Relaxed structures from a DFT study of the etch step (*N)2(*NH)Si(OH) + HF(g) + NH3(g) → (*N)(*NH)SiF(OH) + *NH + NH3(g) (HF breaking the Si-N back bond (to *N), with NH3 as the proton's relay) on β-Si3N4(0001) with 6.0 OH and 6.0 NH per nm²

They can include metastable forms, forms that only their symmetry keeps from distorting, and reference structures, such as a clean host or a free molecule. Many lattices were held, and may come from another functional. Learned potentials proposed many of the starting structures, and made any amorphous part.

A slab (1 F, 37 H, 60 N, 9 O and 45 Si atoms), relaxed in r2SCAN+rVV10 with the first 60 atoms held:
152
Lattice="13.1581 0 0 -6.5791 11.3953 0 0 0 25" pbc="T T F"
H 10.907 0.976 6
H 6.859 1.361 6
H 1.971 1.461 6
H 4.328 4.775 6
H 0.28 5.159 6
H 8.55 5.26 6
H -2.251 8.573 6
H 6.859 8.958 6
H 1.971 9.058 6
H 4.546 1.866 6.36
H -0.657 2.727 6.36
H 9.269 3.005 6.359
H -2.033 5.664 6.36
H 5.922 6.525 6.36
H 2.689 6.803 6.359
H 4.546 9.463 6.36
H -0.657 10.323 6.36
H -3.89 10.602 6.359
N 8.772 0 7.197
Si 10.487 0.212 7.197
Si 7.731 1.379 7.197
Si 1.52 2.207 7.197
N -0.203 2.392 7.197
N 4.609 2.426 7.197
N 8.752 2.779 7.197
N 2.193 3.798 7.197
Si 3.908 4.011 7.197
Si 1.152 5.177 7.197
Si 8.099 6.006 7.197
N -1.97 6.225 7.197
N 6.376 6.191 7.197
N 2.173 6.577 7.197
N -4.386 7.597 7.197
Si -2.672 7.809 7.197
Si 7.731 8.975 7.197
Si 1.52 9.804 7.197
N -0.203 9.989 7.197
N 4.609 10.023 7.197
N -4.406 10.375 7.197
N 4.386 0 8.649
N 10.985 1.02 8.649
N 1.97 1.372 8.649
N 6.783 1.406 8.649
Si 5.059 1.591 8.649
Si -1.152 2.42 8.649
Si 9.251 3.586 8.649
N -2.193 3.799 8.649
N 4.406 4.818 8.649
N 0.203 5.205 8.649
N 8.549 5.171 8.649
Si -1.52 5.389 8.649
Si 5.427 6.218 8.649
Si 2.672 7.384 8.649
N 4.386 7.597 8.649
N -2.173 8.617 8.649
N 1.97 8.969 8.649
N 6.782 9.003 8.649
Si 5.059 9.188 8.649
Si -1.152 10.017 8.649
Si -3.908 11.183 8.649
N 8.772 0.015 10.132
Si 10.495 0.217 10.108
Si 7.73 1.403 10.102
Si 1.506 2.21 10.091
N -0.221 2.415 10.119
N 4.598 2.41 10.092
N 8.767 2.794 10.102
N 2.184 3.802 10.14
Si 3.901 4 10.105
Si 1.155 5.195 10.112
Si 8.075 5.99 10.102
N -1.968 6.204 10.098
N 6.348 6.173 10.106
N 2.186 6.595 10.096
N 8.765 7.573 10.122
Si -2.674 7.79 10.092
Si 7.747 8.967 10.088
Si 1.508 9.817 10.091
N -0.215 9.99 10.095
N 4.616 10.022 10.097
N -4.337 10.312 10.066
N 1.935 1.261 11.431
N 6.773 1.454 11.547
Si 2.686 7.428 11.538
N -2.17 8.587 11.544
N 1.948 8.988 11.54
N 6.806 9.045 11.541
Si -3.881 11.143 11.521
N 10.993 1.015 11.581
Si 5.042 1.595 11.563
Si -1.124 2.42 11.609
Si 9.252 3.603 11.565
N 4.366 4.795 11.572
N 8.518 5.166 11.554
N 0.218 5.261 11.572
Si -1.508 5.388 11.566
Si 5.396 6.19 11.567
N 4.403 7.61 11.634
Si 5.09 9.194 11.552
Si -1.161 9.99 11.554
N -2.178 11.381 11.641
N -2.185 3.796 11.668
H 1.176 1.29 12.111
Si 10.427 0.204 12.995
Si 7.697 1.371 13.01
N 4.465 2.425 12.956
N 8.748 2.729 12.966
Si 3.817 4.013 13.047
Si 8.105 6.023 13.012
N -2.054 6.242 12.958
N 6.403 6.217 12.963
N 2.232 6.591 12.95
Si -2.708 7.823 13.011
Si 7.724 8.973 13.015
Si 1.518 9.804 13.011
N -0.18 9.995 12.969
N 4.547 10.038 12.962
N -4.404 10.351 12.965
N 8.734 0 13.139
N -0.176 2.298 13.055
Si 1.124 5.301 13.062
N 8.754 7.608 13.136
N 2.11 3.915 13.349
H 3.871 1.801 13.515
H 9.514 2.656 13.634
H -2.508 5.616 13.627
H 3.009 6.467 13.6
H 6.089 6.916 13.638
H 4.078 9.397 13.605
H -3.639 10.257 13.637
H -0.488 10.711 13.629
H -0.86 1.966 13.749
H 1.912 0.498 14.013
Si 1.198 2.649 14.038
H -0.655 5.972 14.137
H 5.918 1.907 14.19
H 5.308 5.137 14.211
H 6.014 9.587 14.232
O 10.906 1.078 14.318
O 6.703 1.335 14.302
H 8.414 4.254 14.264
O 4.38 4.871 14.322
O 8.625 5.199 14.323
O 0.151 5.465 14.343
H 1.895 8.051 14.275
O -2.251 8.685 14.318
O 6.734 8.939 14.311
H -1.327 8.979 14.263
O 2.063 9.008 14.328
O 2.157 1.374 14.37
H 10.521 0.83 15.165
F 0.585 3.014 15.455
